Relaxed point defects in Cs3Bi2Cu3O6 (R-3m)

Each is one defect in a periodic cell, named by the atoms that it adds and removes. Nearby atoms may have rearranged, and its site needn't be the most stable one. Unless it was free, the lattice is the bulk crystal's, which may come from another functional.

O in place of one Cu atom (Bi8Cs12Cu11O25, charge -1), loosely relaxed in r2SCAN+rVV10:
56
Lattice="-6.5679 -3.792 8.366 0 7.584 8.366 -6.5679 3.792 -8.366" pbc="T T T"
Cu -7.829 4.513 -4.592
O -7.997 4.328 -2.785
Cs -9.79 1.965 -2.473
Cs -3.027 2.265 -2.498
O -4.867 4.718 -2.469
O -6.118 1.88 -2.342
Bi -6.453 3.765 -1.555
Cs -6.575 -0.01 0.154
Cs -9.875 5.687 0.404
Bi -6.648 7.736 1.273
Bi -9.779 1.872 1.419
Bi -3.291 1.928 1.365
O -4.921 6.894 2.03
O -1.428 1.384 2.08
O -4.482 0.534 2.253
O -11.291 0.776 2.278
Cs -6.703 3.994 2.295
O -8.12 1.112 2.392
O -7.995 6.685 2.447
O -6.639 9.463 2.399
O -9.973 3.631 2.479
O -3.785 3.535 2.714
O -4.624 3.004 3.806
Cu -4.863 6.681 3.845
Cu -11.424 0.857 4.084
Cu -4.804 0.89 4.065
Cu -6.496 -1.848 4.212
Cu -7.997 1.049 4.206
Cu -1.68 6.578 4.221
Cu -6.394 9.362 4.211
Cu -9.725 3.716 4.277
Cu -7.967 6.803 4.271
Cs -2.462 3.34 5.492
O -4.866 6.19 5.571
O -4.81 0.962 5.937
O -6.427 -1.742 6.036
O -7.945 0.975 6.03
Cs -6.37 3.825 5.97
O -9.497 3.94 6.048
O -1.702 6.237 6
O -11.28 6.76 6.056
O -8.149 6.82 6.079
Bi -6.343 0.088 6.995
Bi -9.708 5.781 6.956
Bi -3.484 6.468 7.066
O -3.736 4.613 7.901
Cs -9.828 1.946 8.222
Bi -6.627 3.744 9.806
Cs -3.325 5.457 10.671
Cs -9.843 5.625 10.743
O -8.211 2.82 10.769
O -5.089 2.831 10.837
O -6.679 5.571 10.772
Cs -6.38 0.052 11.274
Cu -4.972 2.935 12.645
Cs -6.526 3.745 16.593

O in place of one Cu atom (Bi8Cs12Cu11O25, charge -3), loosely relaxed in r2SCAN+rVV10:
56
Lattice="-6.5679 -3.792 8.366 0 7.584 8.366 -6.5679 3.792 -8.366" pbc="T T T"
Cu -7.83 4.176 -5.182
Cu -6.492 1.978 -4.245
O -7.448 4.931 -3.55
Cs -9.739 2.038 -2.522
O -4.675 4.578 -2.469
Cs -3.202 2.135 -2.36
O -6.73 2.18 -2.434
Bi -6.604 4.161 -1.826
Cs -6.409 0.159 0.096
Cs -9.879 5.764 0.498
Bi -6.486 7.746 1.29
Bi -9.732 1.978 1.421
O -1.899 -0.019 1.494
Bi -3.145 1.86 1.583
Cs -6.669 4.007 2.089
O -4.967 6.652 2.158
O -4.673 0.583 2.342
O -11.351 1.032 2.264
O -6.102 9.459 2.345
O -8.221 0.989 2.405
O -8.018 6.923 2.426
O -9.815 3.702 2.553
O -4.145 3.497 2.974
O -5.089 2.953 3.976
Cu -4.794 6.734 3.988
Cu -4.939 0.799 4.149
Cu -11.236 0.905 4.082
Cu -6.557 -1.769 4.239
Cu -8.026 1.057 4.226
Cu -1.741 6.447 4.226
Cu -11.471 6.657 4.236
Cu -7.934 6.86 4.243
Cu -9.661 3.726 4.361
Cs -2.769 3.163 5.43
O -4.683 6.769 5.793
O -1.606 5.852 5.937
O -4.765 0.811 6.034
O -7.899 1.122 6.05
O -11.068 6.921 5.963
O -6.62 -1.705 6.071
Cs -6.378 4.129 6.059
O -8.023 6.709 6.054
O -9.613 3.943 6.154
Bi -9.646 5.836 6.983
Bi -6.414 0.108 7.055
Bi -3.181 6.412 7.212
O -3.93 4.597 7.878
Cs -12.869 7.558 8.162
Cs -9.83 1.81 8.306
Bi -6.705 3.709 9.841
Cs -3.525 5.433 10.718
O -5.256 2.617 10.843
O -8.358 2.924 10.792
O -6.616 5.541 10.8
Cs -9.722 5.729 10.815
Cs -6.379 -0.092 11.63

O in place of one Cu atom (Bi8Cs12Cu11O25, charge -2, atomic moments summing to 0.6 μB), loosely relaxed in r2SCAN+rVV10:
56
Lattice="-6.5679 -3.792 8.366 0 7.584 8.366 -6.5679 3.792 -8.366" pbc="T T T"
Cu -7.77 4.274 -5.109
Cu -6.518 1.944 -4.174
O -7.303 5.059 -3.527
Cs -9.767 1.984 -2.503
Cs -3.121 2.127 -2.381
O -6.763 2.212 -2.373
O -4.615 4.516 -2.391
Bi -6.569 4.198 -1.818
Cs -6.478 0.107 0.053
Cs -9.906 5.739 0.504
Bi -6.528 7.729 1.323
Bi -9.77 1.936 1.43
Bi -3.211 1.86 1.499
O -1.872 0.137 1.605
Cs -6.677 3.977 2.119
O -4.979 6.656 2.163
O -4.717 0.641 2.282
O -11.354 0.998 2.337
O -8.218 0.992 2.401
O -8.053 6.868 2.434
O -6.199 9.441 2.403
O -9.83 3.679 2.535
O -3.983 3.499 2.908
O -4.946 3.016 3.907
Cu -4.818 6.732 3.991
Cu -4.925 0.841 4.106
Cu -6.533 -1.79 4.217
Cu -11.177 0.9 4.155
Cu -8.031 1.047 4.222
Cu -1.748 6.466 4.227
Cu -11.487 6.668 4.226
Cu -7.976 6.821 4.249
Cu -9.691 3.689 4.346
Cs -2.727 3.193 5.467
O -4.74 6.781 5.797
O -1.655 5.888 5.946
O -6.564 -1.716 6.048
O -4.743 0.83 5.986
O -7.885 1.101 6.043
Cs -6.379 4.063 6.015
O -11.116 6.859 5.969
O -9.624 3.899 6.138
O -8.058 6.676 6.057
Bi -6.373 0.104 7.026
Bi -9.679 5.782 6.975
Bi -3.256 6.399 7.21
O -3.963 4.576 7.868
Cs -12.897 7.53 8.157
Cs -9.798 1.827 8.353
Bi -6.697 3.727 9.815
Cs -3.502 5.475 10.68
O -5.235 2.665 10.823
O -8.338 2.94 10.797
O -6.616 5.559 10.774
Cs -9.773 5.705 10.803
Cs -6.389 -0.054 11.544

O in place of one Bi atom (Bi7Cs12Cu12O25, charge +1), loosely relaxed in r2SCAN+rVV10:
56
Lattice="-6.5679 -3.792 8.366 0 7.584 8.366 -6.5679 3.792 -8.366" pbc="T T T"
Cu -6.658 2.204 -4.178
Cu -7.992 4.508 -4.178
Cu -5.025 4.681 -4.077
Cs -9.904 1.866 -2.363
Cs -3.405 1.984 -2.334
O -6.688 2.347 -2.349
O -7.878 4.419 -2.349
O -5.107 4.633 -2.333
Cs -6.551 7.435 -2.33
O -6.786 3.669 -1.797
Cs -6.557 0.052 0.046
Cs -9.8 5.672 0.046
Cs -3.346 5.651 -0.02
Bi -9.911 1.86 1.459
Bi -3.235 1.857 1.485
Bi -6.575 7.646 1.482
Cs -6.552 3.801 2.1
O -1.639 0.949 2.422
O -8.282 0.974 2.354
O -4.837 0.95 2.415
O -9.864 3.715 2.353
O -3.275 3.707 2.392
O -8.162 6.713 2.416
O -4.996 6.683 2.392
O -6.557 9.481 2.423
O -11.45 0.97 2.501
Cu -4.9 0.932 4.224
Cu -8.162 0.958 4.161
Cu -9.82 3.827 4.16
Cu -3.261 3.809 4.201
Cu -4.899 6.643 4.202
Cu -8.212 6.666 4.225
Cs -6.54 3.81 5.853
O -6.578 -1.813 5.977
O -4.93 0.898 6.033
O -8.125 0.955 5.97
O -9.808 3.859 5.968
O -3.231 3.855 6.012
O -11.43 6.584 5.977
O -4.845 6.648 6.013
O -1.675 6.622 5.982
O -8.258 6.658 6.034
Bi -6.565 0.013 6.933
Bi -9.842 5.682 6.93
Bi -3.253 5.706 6.937
Bi -6.589 3.777 9.763
O -8.165 2.865 10.721
O -5.004 2.856 10.713
O -6.594 5.61 10.713
Cs -6.587 0.05 10.8
Cs -9.816 5.645 10.804
Cs -3.357 5.644 10.757
Cu -4.946 2.808 12.529
Cu -8.186 2.857 12.538
Cu -6.606 5.686 12.529
Cs -6.565 3.794 16.668

O in place of one Bi atom (Bi7Cs12Cu12O25, charge -1), loosely relaxed in r2SCAN+rVV10:
56
Lattice="-6.5679 -3.792 8.366 0 7.584 8.366 -6.5679 3.792 -8.366" pbc="T T T"
Cu -8.065 4.47 -4.063
Cu -6.651 2.277 -4.022
O -4.748 4.672 -2.648
Cs -9.926 1.829 -2.377
O -6.946 2.214 -2.193
Cs -3.695 2.156 -2.246
O -8.257 4.27 -2.237
Cs -6.463 6.791 -2.182
O -7.22 3.494 -1.51
Cs -3.379 5.583 -0.178
Cs -6.555 0.07 0.007
Cs -9.777 5.689 0.033
Bi -9.776 1.96 1.359
Bi -3.159 1.856 1.508
Bi -6.529 7.749 1.546
Cs -6.52 3.817 2.041
O -11.422 1.002 2.128
O -4.79 0.939 2.392
O -8.24 1.019 2.369
O -3.297 3.713 2.395
O -9.812 3.752 2.387
O -4.996 6.658 2.398
O -8.152 6.798 2.412
O -1.589 0.989 2.519
O -6.427 9.53 2.57
Cu -11.393 0.918 3.97
Cu -4.87 0.931 4.209
Cu -8.213 1.053 4.195
Cu -9.821 3.741 4.209
Cu -3.242 3.826 4.205
Cu -4.885 6.6 4.209
Cu -8.22 6.655 4.222
Cs -6.537 3.826 5.82
O -1.726 6.751 5.899
O -6.585 -1.777 5.958
O -4.908 0.918 6.024
O -8.045 1.05 6.011
O -9.844 3.854 6.026
O -3.163 3.871 6.018
O -4.875 6.547 6.028
O -11.419 6.632 5.956
O -8.254 6.578 6.037
Bi -6.531 0.032 6.947
Bi -3.189 5.735 6.913
Bi -9.882 5.686 6.95
Bi -6.588 3.788 9.717
O -8.166 2.853 10.646
O -5.004 2.884 10.688
O -6.587 5.611 10.69
Cs -3.344 5.656 10.78
Cs -9.793 5.748 10.88
Cs -6.511 0.024 10.955
Cu -8.23 2.896 12.463
Cu -4.942 2.852 12.51
Cu -6.602 5.702 12.512
Cs -6.585 3.804 16.615

Cs in place of one O atom (Bi8Cs13Cu12O23, charge +1), loosely relaxed in r2SCAN+rVV10:
56
Lattice="-6.5679 -3.792 8.366 0 7.584 8.366 -6.5679 3.792 -8.366" pbc="T T T"
Cu -5.207 4.653 -4.525
Cu -7.986 4.852 -4.317
Cu -6.515 2.036 -4.236
O -4.975 4.838 -2.702
O -8.131 4.594 -2.505
Cs -6.602 7.596 -2.534
Cs -3.208 1.937 -2.439
O -6.323 2.049 -2.428
Cs -9.856 1.917 -2.081
Bi -6.446 3.908 -1.547
Cs -9.768 5.737 -0.011
Cs -3.318 5.636 0.106
Bi -6.635 7.703 1.346
Bi -3.208 1.831 1.45
O -11.507 0.991 2.01
Bi -9.547 1.778 2.181
O -9.902 3.883 2.163
O -1.363 1.484 2.268
O -3.69 3.652 2.311
Cs -6.597 4.105 2.308
O -8.108 6.67 2.342
O -4.987 6.837 2.253
O -6.698 9.505 2.33
O -4.124 0.68 2.862
Cs -6.713 0.315 3.489
Cu -9.787 4.065 3.994
Cu -3.34 3.759 4.095
Cu -8.277 6.622 4.149
Cu -4.929 6.623 4.059
Cu -4.052 1.206 4.661
Cu -9.557 1.649 4.847
O -9.724 3.814 5.806
O -1.812 6.789 5.846
Cs -6.562 3.724 5.882
O -3.053 3.87 5.887
O -11.531 6.429 5.95
O -4.932 6.394 5.855
O -8.402 6.654 5.961
O -6.348 -1.799 6.081
O -8.235 0.839 6.062
O -5.044 1.131 6.238
Bi -3.25 5.69 6.833
Bi -9.906 5.581 6.884
Bi -6.607 0.021 7.056
Cs -6.536 7.555 7.887
Bi -6.619 3.749 9.739
O -8.044 2.548 10.616
Cs -6.294 0.064 10.697
O -4.935 3.06 10.699
Cs -10.011 5.619 10.713
Cs -3.241 5.543 10.897
O -6.982 5.33 10.99
Cu -8.211 2.788 12.417
Cu -4.964 2.864 12.513
Cu -6.639 4.992 12.805
Cs -6.587 3.797 16.665

Cs in place of one O atom (Bi8Cs13Cu12O23, charge +3), relaxed in r2SCAN+rVV10:
56
Lattice="-6.5679 -3.792 8.366 0 7.584 8.366 -6.5679 3.792 -8.366" pbc="T T T"
Cu -6.492 2.034 -4.241
O -5.002 4.983 -2.803
Cs -9.664 1.775 -2.591
Cs -3.199 1.739 -2.397
O -6.332 2.104 -2.439
O -8.061 4.736 -2.383
Cs -6.633 7.653 -2.39
Bi -6.366 3.955 -1.554
Cs -9.779 5.784 -0.029
Cs -3.217 5.75 0.436
Bi -10.173 2.157 0.881
Bi -6.674 7.676 1.392
Bi -3.325 1.897 1.462
O -10.906 0.661 2.071
O -9.376 3.482 2.214
Cs -6.382 4.084 2.313
O -8.225 6.727 2.35
O -5.083 6.75 2.346
O -6.632 9.501 2.338
O -1.737 0.952 2.363
O -3.139 3.73 2.393
O -4.874 1.205 2.642
Cs -7.605 0.63 3.207
Cu -11.393 0.879 3.786
Cu -9.714 3.653 3.966
Cu -8.249 6.543 4.138
Cu -1.68 0.967 4.175
Cu -3.228 3.742 4.205
Cu -4.989 6.69 4.156
Cu -4.568 1.016 4.437
Cu -9.713 1.555 5.723
O -9.959 3.667 5.751
Cs -6.433 3.766 5.926
O -8.238 6.373 5.94
O -4.807 6.642 5.947
O -3.312 3.83 6.002
O -11.382 6.54 5.964
O -1.643 6.566 6.005
O -6.712 -1.875 6.106
O -7.935 1.185 6.056
O -4.76 0.643 6.198
Bi -9.859 5.476 6.837
Bi -3.261 5.675 6.919
Bi -6.523 -0.037 7.027
Cs -6.542 7.583 7.933
Cs -0.027 7.52 8.323
Bi -6.497 3.875 9.771
O -4.938 2.923 10.715
Cs -9.955 5.413 10.708
Cs -3.307 5.752 10.661
Cs -6.66 0.123 10.837
O -8.039 2.922 10.764
O -6.542 5.618 10.881
Cu -4.919 2.89 12.526
Cu -8.066 2.9 12.577
Cu -6.533 5.388 12.703

Cs in place of one O atom (Bi8Cs13Cu12O23, charge +2, atomic moments summing to 0.7 μB), loosely relaxed in r2SCAN+rVV10:
56
Lattice="-6.5679 -3.792 8.366 0 7.584 8.366 -6.5679 3.792 -8.366" pbc="T T T"
Cu -6.485 2.031 -4.279
O -5.055 5.037 -2.855
Cs -9.782 1.876 -2.517
O -6.268 2.1 -2.48
Cs -3.173 1.653 -2.404
O -8.084 4.68 -2.391
Cs -6.56 7.67 -2.405
Bi -6.35 3.949 -1.59
Cs -9.78 5.728 -0.031
Cs -3.235 5.798 0.397
Bi -10.113 2.211 0.97
Bi -3.316 1.901 1.431
Bi -6.687 7.672 1.37
O -10.798 0.581 2.047
O -1.731 0.966 2.348
Cs -6.394 4.061 2.316
O -8.258 6.76 2.328
O -6.651 9.504 2.298
O -9.275 3.41 2.419
O -3.159 3.726 2.381
O -5.112 6.745 2.354
O -4.865 1.178 2.587
Cs -7.612 0.605 3.131
Cu -11.345 0.867 3.745
Cu -8.261 6.6 4.124
Cu -1.684 0.96 4.164
Cu -9.721 3.604 4.155
Cu -3.222 3.68 4.199
Cu -4.996 6.67 4.165
Cu -4.638 1.083 4.406
Cu -9.762 1.331 5.68
O -7.951 1.201 5.899
O -9.977 3.764 5.946
Cs -6.497 3.799 5.923
O -8.23 6.449 5.926
O -3.266 3.778 6.001
O -1.626 6.539 6.026
O -11.382 6.641 5.958
O -4.795 6.576 5.956
O -6.696 -1.822 6.112
O -4.866 0.782 6.182
Bi -9.857 5.617 6.889
Bi -3.239 5.617 6.926
Bi -6.61 0.046 7.007
Cs -6.525 7.61 7.92
Cs -13.118 7.587 8.344
Bi -6.495 3.836 9.777
O -4.949 2.844 10.696
Cs -9.952 5.395 10.728
Cs -3.315 5.759 10.682
Cs -6.656 0.08 10.81
O -8.042 2.898 10.776
O -6.502 5.579 10.883
Cu -4.905 2.876 12.512
Cu -8.046 2.869 12.592
Cu -6.519 5.405 12.71

Cs in place of one Bi atom (Bi7Cs13Cu12O24, charge -2), loosely relaxed in r2SCAN+rVV10:
56
Lattice="-6.5679 -3.792 8.366 0 7.584 8.366 -6.5679 3.792 -8.366" pbc="T T T"
O -6.569 1.644 -2.451
O -4.723 4.864 -2.455
Cs -9.587 2.047 -2.414
Cs -3.567 2.055 -2.415
O -8.434 4.859 -2.448
Cs -6.575 7.263 -2.413
Cs -6.577 3.787 -1.013
Bi -9.799 1.923 1.374
Bi -3.329 1.938 1.374
Bi -6.555 7.519 1.373
O -11.379 1.003 2.306
O -1.752 1.018 2.318
O -6.572 9.345 2.314
O -8.247 1.005 2.376
O -4.877 1.012 2.377
O -9.835 3.725 2.379
O -3.318 3.738 2.384
O -8.129 6.631 2.37
O -4.987 6.64 2.383
Cs -6.563 3.791 2.568
Cu -8.276 0.987 4.206
Cu -4.846 0.998 4.207
Cu -11.237 1.095 4.151
Cu -1.913 1.1 4.159
Cu -9.849 3.71 4.209
Cu -3.285 3.718 4.212
Cu -8.141 6.676 4.2
Cu -4.997 6.67 4.213
Cu -6.574 9.166 4.157
O -6.542 -1.85 5.964
O -8.12 0.936 6.021
O -5.013 0.954 6.022
Cs -6.566 3.794 6.018
O -9.801 3.873 6.023
O -3.312 3.878 6.028
O -4.884 6.546 6.029
O -11.46 6.611 5.972
O -8.266 6.573 6.015
O -1.689 6.631 5.95
Bi -6.562 -0.039 6.942
Bi -9.885 5.71 6.944
Bi -3.242 5.716 6.943
Cs -9.852 1.894 8.267
Cs -3.283 1.898 8.279
Cs -6.568 7.582 8.277
Bi -6.56 3.794 9.755
O -8.148 2.876 10.694
O -4.984 2.881 10.715
O -6.565 5.619 10.708
Cs -6.559 -0.038 10.801
Cs -9.882 5.708 10.803
Cs -3.226 5.721 10.796
Cu -8.199 2.856 12.509
Cu -4.954 2.864 12.531
Cu -6.551 5.66 12.523
Cs -6.572 3.791 16.714

Cs in place of one Bi atom (Bi7Cs13Cu12O24, charge -1, atomic moments summing to 1 μB), loosely relaxed in r2SCAN+rVV10:
56
Lattice="-6.5679 -3.792 8.366 0 7.584 8.366 -6.5679 3.792 -8.366" pbc="T T T"
O -6.583 1.646 -2.452
O -8.441 4.841 -2.451
O -4.707 4.875 -2.453
Cs -9.663 2.002 -2.407
Cs -3.487 2.003 -2.41
Cs -6.579 7.358 -2.408
Cs -6.564 3.794 -1.046
Bi -9.815 1.917 1.376
Bi -3.32 1.926 1.383
Bi -6.561 7.535 1.379
O -11.383 1.002 2.333
O -1.746 1.013 2.335
O -6.576 9.353 2.334
O -8.252 1.002 2.36
O -4.877 1.002 2.371
O -9.844 3.726 2.364
O -3.315 3.735 2.373
O -8.133 6.635 2.364
O -4.983 6.648 2.365
Cs -6.562 3.792 2.553
Cu -8.257 0.975 4.185
Cu -4.868 0.982 4.196
Cu -11.242 1.093 4.166
Cu -1.899 1.087 4.167
Cu -9.851 3.735 4.188
Cu -3.285 3.744 4.197
Cu -8.16 6.664 4.188
Cu -4.97 6.657 4.189
Cu -6.577 9.186 4.167
O -6.538 -1.853 5.985
O -8.129 0.925 5.998
O -5.01 0.954 6.008
Cs -6.565 3.796 6.002
O -9.807 3.866 6
O -3.291 3.878 6.011
O -11.466 6.601 5.989
O -8.267 6.578 6.001
O -4.875 6.565 6.004
O -1.684 6.642 5.965
Bi -6.564 -0.027 6.933
Bi -9.876 5.699 6.933
Bi -3.249 5.716 6.931
Cs -9.832 1.905 8.317
Cs -3.297 1.908 8.318
Cs -6.567 7.567 8.315
Bi -6.56 3.795 9.769
O -8.144 2.876 10.708
O -4.988 2.881 10.733
O -6.572 5.616 10.729
Cs -6.563 -0.012 10.784
Cs -9.86 5.695 10.783
Cs -3.259 5.701 10.784
Cu -8.176 2.872 12.523
Cu -4.972 2.865 12.549
Cu -6.555 5.641 12.544
Cs -6.567 3.792 16.72

Cu in place of one O atom (Bi8Cs12Cu13O23, charge +1), loosely relaxed in r2SCAN+rVV10:
56
Lattice="-6.5679 -3.792 8.366 0 7.584 8.366 -6.5679 3.792 -8.366" pbc="T T T"
Cu -6.619 1.929 -4.255
O -6.554 2.008 -2.45
Cs -6.567 7.584 -2.461
Cs -3.228 1.874 -2.409
O -4.92 4.723 -2.429
O -8.139 4.761 -2.396
Cs -9.9 1.924 -2.203
Bi -6.532 3.838 -1.498
Cs -9.872 5.583 0.03
Cs -3.306 5.697 0.047
Cs -13.073 0.054 0.064
Bi -6.683 7.623 1.326
Bi -3.495 1.833 1.433
Bi -9.236 1.529 1.819
O -11.178 0.836 2.329
O -9.594 3.557 2.344
O -8.253 6.701 2.284
O -5.088 6.7 2.272
O -6.67 9.435 2.303
O -1.932 0.885 2.364
O -3.394 3.66 2.357
Cs -6.499 4.02 2.371
O -5.159 1.001 2.453
Cu -6.992 0.191 2.897
Cu -11.297 0.882 4.143
Cu -8.275 6.628 4.092
Cu -4.918 6.621 4.08
Cu -1.783 0.97 4.172
Cu -9.694 3.647 4.156
Cu -3.272 3.699 4.168
Cu -6.606 -1.904 4.332
Cu -5.004 0.988 4.282
Cu -8.603 1.16 4.332
O -8.289 6.57 5.898
O -4.763 6.554 5.878
O -9.834 3.808 5.95
Cs -6.525 3.757 5.963
O -3.205 3.8 5.979
O -11.459 6.598 5.967
O -1.599 6.551 5.992
O -6.613 -1.819 6.138
O -5.02 0.928 6.088
O -8.223 0.955 6.134
Bi -3.209 5.642 6.898
Bi -9.865 5.655 6.867
Bi -6.624 0.039 7.046
Cs -6.488 7.534 7.869
Bi -6.639 3.973 9.807
Cs -6.232 -0.174 10.734
O -8.205 3.034 10.741
O -5.08 2.988 10.714
Cs -10.054 5.506 10.739
Cs -3.304 5.664 10.846
O -6.639 5.806 10.865
Cu -8.137 2.876 12.549
Cu -5.028 2.914 12.531

Cu in place of one O atom (Bi8Cs12Cu13O23, charge -1), loosely relaxed in r2SCAN+rVV10:
56
Lattice="-6.5679 -3.792 8.366 0 7.584 8.366 -6.5679 3.792 -8.366" pbc="T T T"
Cu -6.604 1.974 -4.279
O -6.494 2.019 -2.475
Cs -6.581 7.553 -2.495
Cs -3.222 1.938 -2.403
O -8.237 4.669 -2.35
O -5.031 4.785 -2.408
Cs -9.999 1.941 -2.186
Bi -6.583 3.811 -1.451
Cs -3.264 5.688 0.06
Bi -3.373 1.921 1.342
Bi -6.67 7.656 1.306
Bi -9.311 1.575 1.845
O -5.06 6.755 2.25
O -11.291 0.902 2.333
O -9.639 3.648 2.271
O -8.221 6.71 2.274
O -6.686 9.468 2.279
O -1.962 0.849 2.405
O -5.09 1.061 2.393
O -3.389 3.695 2.404
Cs -6.458 4.016 2.378
Cu -6.908 0.209 2.842
Cu -9.709 3.748 4.091
Cu -4.913 6.635 4.058
Cu -8.319 6.676 4.084
Cu -6.626 -1.853 4.241
Cu -11.414 0.922 4.151
Cu -1.863 0.926 4.215
Cu -4.98 0.987 4.237
Cu -3.274 3.672 4.213
Cu -8.575 1.148 4.273
O -9.803 3.856 5.899
O -4.805 6.495 5.852
O -8.402 6.69 5.889
Cs -6.556 3.675 5.962
O -3.162 3.8 6.02
O -1.653 6.623 6.018
O -6.567 -1.777 6.054
O -5.071 0.916 6.052
O -8.288 0.957 6.085
O -11.551 6.538 6.071
Bi -9.879 5.66 6.897
Bi -3.238 5.659 6.921
Bi -6.701 0.06 7.061
Cs -6.505 7.528 7.881
Cs -3.358 1.822 8.387
Cs -6.562 -3.664 8.453
Bi -6.587 3.851 9.717
Cs -6.326 0.005 10.713
Cs -9.98 5.531 10.738
O -5.041 3.048 10.825
O -8.189 3.059 10.765
O -6.729 5.804 10.768
Cs -3.363 5.699 10.861
Cu -8.134 2.969 12.576
Cu -5.099 2.952 12.635

Cu in place of one Bi atom (Bi7Cs12Cu13O24, charge -2), loosely relaxed in r2SCAN+rVV10:
56
Lattice="-6.5679 -3.792 8.366 0 7.584 8.366 -6.5679 3.792 -8.366" pbc="T T T"
Cu -6.552 3.786 -2.453
O -4.885 4.776 -2.371
O -6.602 1.846 -2.294
Cs -9.524 2.087 -2.318
Cs -3.623 2.113 -2.302
O -8.257 4.738 -2.285
Cs -6.557 7.186 -2.301
Cs -6.563 0.055 -0.106
Cs -3.363 5.643 -0.124
Cs -9.803 5.668 -0.109
Bi -9.856 1.889 1.406
Bi -3.258 1.87 1.421
Bi -6.569 7.607 1.418
Cs -6.567 3.79 2.047
O -3.311 3.721 2.333
O -5.002 6.635 2.344
O -11.423 0.985 2.37
O -8.266 0.991 2.362
O -4.873 1.002 2.368
O -9.845 3.719 2.356
O -8.138 6.656 2.363
O -6.556 9.379 2.447
O -1.722 0.992 2.455
Cu -11.346 1.038 4.206
Cu -8.247 0.982 4.184
Cu -4.891 0.983 4.19
Cu -9.842 3.743 4.178
Cu -3.298 3.763 4.154
Cu -4.968 6.639 4.166
Cu -8.162 6.65 4.185
Cu -1.818 1.045 4.289
Cu -6.57 9.267 4.281
Cs -6.563 3.793 5.816
O -6.565 -1.84 6.017
O -8.132 0.946 6.001
O -5.005 0.943 6.005
O -9.815 3.862 5.994
O -3.31 3.878 5.971
O -11.442 6.616 6.017
O -8.252 6.569 6
O -4.868 6.577 5.984
O -1.681 6.623 5.953
Bi -9.858 5.689 6.948
Bi -3.251 5.707 6.923
Bi -6.571 -0.006 6.951
Bi -6.557 3.797 9.76
O -8.149 2.88 10.691
O -5 2.883 10.755
O -6.567 5.603 10.755
Cs -6.566 0.017 10.865
Cs -9.836 5.68 10.867
Cs -3.284 5.679 10.857
Cu -8.184 2.863 12.512
Cu -4.961 2.869 12.576
Cu -6.564 5.646 12.576
Cs -6.579 3.783 16.698

Cu in place of one Bi atom (Bi7Cs12Cu13O24, charge -1, atomic moments summing to 1 μB), loosely relaxed in r2SCAN+rVV10:
56
Lattice="-6.5679 -3.792 8.366 0 7.584 8.366 -6.5679 3.792 -8.366" pbc="T T T"
O -6.721 1.948 -2.285
Cs -9.68 2.005 -2.326
Cs -3.503 2.017 -2.334
Cu -6.46 3.798 -2.323
O -8.17 4.596 -2.275
O -4.915 4.802 -2.326
Cs -6.581 7.313 -2.326
Cs -6.571 0.079 -0.089
Cs -9.773 5.641 -0.1
Cs -3.336 5.66 -0.063
Bi -9.86 1.89 1.404
Bi -3.246 1.869 1.438
Bi -6.567 7.615 1.43
Cs -6.566 3.79 2.064
O -8.263 0.991 2.342
O -9.84 3.725 2.339
O -3.299 3.724 2.334
O -4.995 6.643 2.339
O -8.144 6.657 2.347
O -11.407 0.994 2.414
O -4.874 0.996 2.351
O -1.71 0.986 2.472
O -6.555 9.387 2.461
Cu -3.293 3.783 4.15
Cu -8.243 0.972 4.161
Cu -4.916 0.98 4.168
Cu -11.333 1.059 4.241
Cu -9.845 3.756 4.158
Cu -8.175 6.633 4.165
Cu -4.947 6.639 4.156
Cu -1.749 0.956 4.299
Cu -6.628 9.339 4.287
Cs -6.57 3.794 5.825
O -6.588 -1.844 6.015
O -8.157 0.923 5.978
O -5.007 0.944 5.982
O -9.837 3.856 5.974
O -3.283 3.871 5.966
O -11.452 6.608 6.01
O -8.251 6.569 5.98
O -4.858 6.613 5.973
O -1.679 6.63 5.979
Bi -6.579 -0.001 6.926
Bi -9.857 5.685 6.921
Bi -3.261 5.705 6.91
Cs -13.13 7.582 8.357
Bi -6.563 3.796 9.771
O -8.148 2.882 10.714
O -5 2.875 10.744
Cs -6.557 0.025 10.825
O -6.574 5.608 10.75
Cs -9.833 5.686 10.817
Cs -3.31 5.666 10.825
Cu -8.171 2.874 12.534
Cu -4.973 2.861 12.566
Cu -6.583 5.64 12.571

Bi in place of one O atom (Bi9Cs12Cu12O23, charge +1), loosely relaxed in r2SCAN+rVV10:
56
Lattice="-6.5679 -3.792 8.366 0 7.584 8.366 -6.5679 3.792 -8.366" pbc="T T T"
Cu -6.595 2.002 -4.294
Cs -9.826 1.774 -2.516
O -6.603 2.022 -2.485
O -8.055 4.856 -2.474
Cs -6.499 7.523 -2.472
Cs -3.295 1.897 -2.411
O -4.876 4.768 -2.307
Bi -6.555 3.837 -1.506
Cs -3.411 5.687 0.227
Bi -9.832 1.927 1.172
Bi -6.651 7.713 1.341
Bi -3.751 1.842 1.465
O -10.463 3.667 2.089
O -2.205 0.818 2.346
O -8.274 6.848 2.271
O -6.591 9.552 2.261
O -3.5 3.674 2.359
Cs -6.683 4.163 2.39
O -5.16 6.726 2.375
O -5.458 1.239 2.547
O -10.483 0.515 2.605
Bi -7.901 0.684 3.157
Cu -10.069 3.772 3.865
Cu -6.664 -1.804 4.063
Cu -1.887 0.954 4.133
Cu -11.39 6.438 4.147
Cu -8.254 6.673 4.076
Cu -3.288 3.754 4.159
Cu -4.959 6.708 4.177
Cu -10.938 0.933 4.317
Cu -5.074 0.918 4.298
Cu -8.716 1.969 5.191
O -9.704 3.687 5.657
O -6.948 -1.644 5.847
O -8.188 6.46 5.872
Cs -6.229 3.81 5.969
O -3.143 3.883 5.959
O -11.315 6.391 5.976
O -1.509 6.605 6.022
O -4.686 6.682 5.964
O -4.797 0.676 6.061
O -7.804 1.393 6.826
Bi -9.702 5.426 6.807
Bi -3.129 5.709 6.916
Bi -6.406 -0.096 7.106
Cs -6.55 7.517 7.981
Cs -3.247 1.915 8.299
Bi -6.498 3.685 9.746
O -6.414 5.547 10.63
Cs -6.846 -0.03 10.744
O -4.936 2.771 10.715
Cs -9.896 5.291 10.659
Cs -3.381 5.621 10.707
O -8.077 2.831 10.772
Cu -8.034 2.862 12.583
Cs -6.496 3.833 16.622
